Relaxed structures: CaIrPtSi2

Films of CaIrPtSi2 with (100) faces were cut to different thicknesses. Each has the bulk's composition, and bare surfaces. Indices refer to the conventional cell of the ordered crystal (P4/nmm). The in-plane lattice was held at the bulk's, and all atoms relaxed.

CaIrPtSi2 (P4/nmm), relaxed in r2SCAN+SOC:
{"group": "P4/nmm", "origin": 2, "cell": {"a": 4.113, "c": 10.014}, "sites": [["Ca", "2c", 0.25, 0.25, 0.7507], ["Ir", "2a", 0.25, 0.75, 0], ["Pt", "2c", 0.25, 0.25, 0.3707], ["Si", "2b", 0.25, 0.75, 0.5], ["Si", "2c", 0.25, 0.25, 0.1251]]}

The (100) surface of CaIrPtSi2 (P4/nmm), 4.1 Å film, relaxed in r2SCAN:
10
Lattice="4.1164 0 0 0 10.0296 0 0 0 15.0481" pbc="T T F"
Si 0 1.208 6.486
Si 2.058 4.93 6.482
Ca 0 7.619 6.475
Ir 2.058 0.158 6.61
Pt 0 3.656 6.611
Pt 2.058 6.374 8.437
Ir 0 9.872 8.438
Ca 2.058 2.411 8.573
Si 0 5.1 8.566
Si 2.058 8.822 8.562

The (100) surface of CaIrPtSi2 (P4/nmm), 4.1 Å film, relaxed in PBEsol:
10
Lattice="4.0965 0 0 0 10.0015 0 0 0 15.0481" pbc="T T F"
Si 0 1.214 6.47
Si 2.048 4.907 6.482
Ca 0 7.618 6.503
Ir 2.048 0.147 6.614
Pt 0 3.642 6.618
Pt 2.048 6.359 8.43
Ir 0 9.855 8.434
Ca 2.048 2.384 8.545
Si 0 5.095 8.566
Si 2.048 8.788 8.579

The (100) surface of CaIrPtSi2 (P4/nmm), 4.1 Å film, relaxed in r2SCAN+SOC:
10
Lattice="4.1136 0 0 0 10.0162 0 0 0 15.0481" pbc="T T F"
Si 0 1.219 6.489
Si 2.057 4.918 6.484
Ca 0 7.604 6.472
Ir 2.057 0.158 6.616
Pt 0 3.659 6.61
Pt 2.057 6.357 8.438
Ir 0 9.859 8.432
Ca 2.057 2.412 8.576
Si 0 5.098 8.564
Si 2.057 8.798 8.559

The (100) surface of CaIrPtSi2 (P4/nmm), 6.1 Å film, relaxed in r2SCAN:
15
Lattice="4.1164 0 0 0 10.0296 0 0 0 17.0963" pbc="T T F"
Si 0 1.198 6.434
Pt 0 3.71 6.545
Si 2.058 4.955 6.495
Ca 0 7.605 6.495
Ir 2.058 0.114 6.667
Ca 2.058 2.456 8.548
Si 0 5.029 8.548
Pt 2.058 6.311 8.548
Si 2.058 8.737 8.548
Ir 0 9.961 8.548
Ir 2.058 0.114 10.429
Pt 0 3.71 10.551
Si 2.058 4.955 10.602
Ca 0 7.605 10.601
Si 0 1.198 10.662

The (100) surface of CaIrPtSi2 (P4/nmm), 6.1 Å film, relaxed in PBEsol:
15
Lattice="4.0965 0 0 0 10.0015 0 0 0 17.0963" pbc="T T F"
Si 0 1.209 6.433
Pt 0 3.689 6.545
Si 2.048 4.934 6.499
Ca 0 7.6 6.518
Ir 2.048 0.11 6.673
Ca 2.048 2.448 8.548
Si 0 5.005 8.548
Pt 2.048 6.293 8.548
Si 2.048 8.702 8.548
Ir 0 9.939 8.548
Ir 2.048 0.11 10.423
Pt 0 3.689 10.551
Si 2.048 4.934 10.597
Ca 0 7.6 10.578
Si 0 1.209 10.664

The (100) surface of CaIrPtSi2 (P4/nmm), 6.1 Å film, relaxed in r2SCAN+SOC:
15
Lattice="4.1136 0 0 0 10.0162 0 0 0 17.0963" pbc="T T F"
Si 0 1.204 6.435
Pt 0 3.714 6.538
Si 2.057 4.94 6.487
Ca 0 7.592 6.485
Ir 2.057 0.113 6.67
Ca 2.057 2.461 8.548
Si 0 5.018 8.548
Pt 2.057 6.293 8.548
Si 2.057 8.719 8.548
Ir 0 9.95 8.548
Ir 2.057 0.113 10.426
Pt 0 3.714 10.558
Si 2.057 4.94 10.609
Ca 0 7.592 10.611
Si 0 1.204 10.662

The (100) surface of CaIrPtSi2 (P4/nmm), 8.2 Å film, relaxed in r2SCAN:
20
Lattice="4.1164 0 0 0 10.0296 0 0 0 19.1444" pbc="T T F"
Si 0 1.197 6.445
Pt 0 3.702 6.444
Si 2.058 4.965 6.434
Ca 0 7.593 6.497
Ir 2.058 0.111 6.693
Ca 2.058 2.515 8.499
Si 0 4.973 8.498
Pt 2.058 6.278 8.516
Si 2.058 8.736 8.572
Ir 0 9.983 8.586
Ir 2.058 0.046 10.559
Si 0 1.293 10.572
Pt 0 3.752 10.629
Si 2.058 5.056 10.647
Ca 0 7.514 10.645
Ir 0 9.919 12.452
Ca 2.058 2.437 12.648
Si 0 5.065 12.71
Pt 2.058 6.328 12.701
Si 2.058 8.833 12.699

The (100) surface of CaIrPtSi2 (P4/nmm), 8.2 Å film, relaxed in PBEsol:
20
Lattice="4.0965 0 0 0 10.0015 0 0 0 19.1444" pbc="T T F"
Si 2.048 4.945 6.441
Si 0 1.21 6.461
Pt 0 3.687 6.454
Ca 0 7.585 6.527
Ir 2.048 0.107 6.705
Ca 2.048 2.506 8.505
Si 0 4.957 8.506
Pt 2.048 6.262 8.515
Si 2.048 8.698 8.579
Ir 0 9.957 8.591
Ir 2.048 0.045 10.553
Si 0 1.303 10.565
Pt 0 3.739 10.629
Si 2.048 5.045 10.638
Ca 0 7.496 10.64
Ir 0 9.894 12.439
Ca 2.048 2.416 12.617
Si 0 5.057 12.703
Pt 2.048 6.315 12.69
Si 2.048 8.792 12.684

The (100) surface of CaIrPtSi2 (P4/nmm), 8.2 Å film, relaxed in r2SCAN+SOC:
20
Lattice="4.1136 0 0 0 10.0162 0 0 0 19.1444" pbc="T T F"
Pt 0 3.703 6.445
Si 2.057 4.945 6.436
Si 0 1.205 6.453
Ca 0 7.581 6.494
Ir 2.057 0.111 6.695
Ca 2.057 2.515 8.506
Si 0 4.963 8.501
Pt 2.057 6.266 8.51
Si 2.057 8.718 8.572
Ir 0 9.976 8.585
Ir 2.057 0.041 10.559
Si 0 1.298 10.572
Pt 0 3.751 10.634
Si 2.057 5.053 10.643
Ca 0 7.501 10.638
Ir 0 9.906 12.45
Ca 2.057 2.436 12.651
Si 0 5.071 12.708
Pt 2.057 6.313 12.699
Si 2.057 8.811 12.692
